Relaxed structures: Ca2Ni3P4

In Ca2Ni3P4, every Ca atom was replaced by Sr, Y or La. Each began in the structure of Ca2Ni3P4, and the atoms and the lattice relaxed within its symmetry.

Ca2Ni3P4 (P-4m2), relaxed in LDA (VASP):
{"group": "P-4m2", "cell": {"a": 3.822, "c": 9.02}, "sites": [["Ca", "2g", 0, 0.5, 0.2624], ["Ni", "1a", 0, 0, 0], ["Ni", "1b", 0.5, 0.5, 0], ["Ni", "1c", 0.5, 0.5, 0.5], ["P", "2g", 0, 0.5, 0.6212], ["P", "2g", 0, 0.5, 0.8699]]}

Sr2Ni3P4 (P-4m2), relaxed in PBEsol (our DFT code):
{"group": "P-4m2", "cell": {"a": 3.982, "c": 9.183}, "sites": [["Ni", "1a", 0, 0, 0], ["Ni", "1b", 0.5, 0.5, 0], ["Ni", "1c", 0.5, 0.5, 0.5], ["P", "2g", 0, 0.5, 0.6195], ["P", "2g", 0, 0.5, 0.8757], ["Sr", "2g", 0, 0.5, 0.2629]]}

Sr2Ni3P4 (P-4m2), relaxed in LDA (VASP):
{"group": "P-4m2", "cell": {"a": 3.955, "c": 9.119}, "sites": [["Ni", "1a", 0, 0, 0], ["Ni", "1b", 0.5, 0.5, 0], ["Ni", "1c", 0.5, 0.5, 0.5], ["P", "2g", 0, 0.5, 0.6191], ["P", "2g", 0, 0.5, 0.8762], ["Sr", "2g", 0, 0.5, 0.2627]]}

Y2Ni3P4 (P-4m2), relaxed in PBEsol (our DFT code):
{"group": "P-4m2", "cell": {"a": 3.816, "c": 9.126}, "sites": [["Ni", "1a", 0, 0, 0], ["Ni", "1b", 0.5, 0.5, 0], ["Ni", "1c", 0.5, 0.5, 0.5], ["P", "2g", 0, 0.5, 0.6216], ["P", "2g", 0, 0.5, 0.8717], ["Y", "2g", 0, 0.5, 0.2606]]}

Y2Ni3P4 (P-4m2), relaxed in LDA (VASP):
{"group": "P-4m2", "cell": {"a": 3.792, "c": 9.067}, "sites": [["Ni", "1a", 0, 0, 0], ["Ni", "1b", 0.5, 0.5, 0], ["Ni", "1c", 0.5, 0.5, 0.5], ["P", "2g", 0, 0.5, 0.6214], ["P", "2g", 0, 0.5, 0.8719], ["Y", "2g", 0, 0.5, 0.2606]]}

La2Ni3P4 (P-4m2), relaxed in LDA (VASP):
{"group": "P-4m2", "cell": {"a": 3.968, "c": 9.079}, "sites": [["La", "2g", 0, 0.5, 0.2643], ["Ni", "1a", 0, 0, 0], ["Ni", "1b", 0.5, 0.5, 0], ["Ni", "1c", 0.5, 0.5, 0.5], ["P", "2g", 0, 0.5, 0.6207], ["P", "2g", 0, 0.5, 0.8785]]}

Sr2Ni3P4 (P-4m2), held on the lattice of Ca2Ni3P4, relaxed in r2SCAN (our DFT code):
{"group": "P-4m2", "cell": {"a": 3.881, "c": 9.146}, "sites": [["Ni", "1a", 0, 0, 0], ["Ni", "1b", 0.5, 0.5, 0], ["Ni", "1c", 0.5, 0.5, 0.5], ["P", "2g", 0, 0.5, 0.6203], ["P", "2g", 0, 0.5, 0.873], ["Sr", "2g", 0, 0.5, 0.2633]]}

Sr2Ni3P4 (P-4m2), held on the lattice of Ca2Ni3P4, relaxed in PBEsol (our DFT code):
{"group": "P-4m2", "cell": {"a": 3.852, "c": 9.084}, "sites": [["Ni", "1a", 0, 0, 0], ["Ni", "1b", 0.5, 0.5, 0], ["Ni", "1c", 0.5, 0.5, 0.5], ["P", "2g", 0, 0.5, 0.6189], ["P", "2g", 0, 0.5, 0.8721], ["Sr", "2g", 0, 0.5, 0.2627]]}

Sr2Ni3P4 (P-4m2), held on the lattice of Ca2Ni3P4, relaxed in LDA (VASP):
{"group": "P-4m2", "cell": {"a": 3.822, "c": 9.02}, "sites": [["Ni", "1a", 0, 0, 0], ["Ni", "1b", 0.5, 0.5, 0], ["Ni", "1c", 0.5, 0.5, 0.5], ["P", "2g", 0, 0.5, 0.6185], ["P", "2g", 0, 0.5, 0.8723], ["Sr", "2g", 0, 0.5, 0.2626]]}
